Relaxed structures: Ni13In9 with Zn on 4 of 9 In sites

The cell and atoms relaxed within their starting symmetry. The learned potential PET-MAD chose the sites of any additives.

The crystal (In5Ni13Zn4), relaxed in r2SCAN:
22
Lattice="6.4237 0.0463 -0.0652 -1.3457 6.3515 -0.0499 -2.6168 -3.2666 7.1996" pbc="T T T"
Ni 4.563 1.727 -0.027
Ni 2.643 5.836 0.948
Ni 0.592 2.207 1.121
In 4.92 4.09 1.219
Zn 1.691 0.108 1.682
Ni 3.207 2.049 1.966
Zn -0.945 0.778 2.333
In 1.567 4.036 2.542
Ni -0.702 2.977 3.445
Ni -1.247 -1.493 3.505
Ni 3.3 0.132 3.525
Ni 1.233 1.554 3.574
In 1.027 -1.062 4.6
In 3.532 2.554 4.637
Ni -0.819 0.772 4.754
Zn 0.298 2.664 5.738
In -2.416 -0.962 5.814
Ni 2.021 0.888 5.873
Ni -0.312 -2.39 6.688
Ni -2.032 1.493 7.023
Zn -0.042 0.087 7.088
Ni 2.377 3.131 7.081
